Relaxed crystal structures

LiPt (P63/mmc), relaxed in r2SCAN:
{"group": "P6_3/mmc", "cell": {"a": 2.739, "c": 8.358}, "sites": [["Pt", "2a", 0, 0, 0], ["Li", "2c", "1/3", "2/3", 0.25]]}

NaPt (P63/mmc), relaxed in r2SCAN:
{"group": "P6_3/mmc", "cell": {"a": 2.81, "c": 9.652}, "sites": [["Pt", "2a", 0, 0, 0], ["Na", "2c", "1/3", "2/3", 0.25]]}

LiMgPt2 (P63/mmc), relaxed in PBE:
{"group": "P6_3/mmc", "cell": {"a": 2.884, "c": 16.966}, "sites": [["Li", "2a", 0, 0, 0], ["Mg", "2d", "2/3", "1/3", 0.25], ["Pt", "4f", "1/3", "2/3", 0.125]]}

Li2PdPt (P63/mmc), relaxed in r2SCAN:
{"group": "P6_3/mmc", "cell": {"a": 2.75, "c": 16.638}, "sites": [["Pt", "2a", 0, 0, 0], ["Pd", "2b", 0, 0, 0.25], ["Li", "4f", "1/3", "2/3", 0.1252]]}
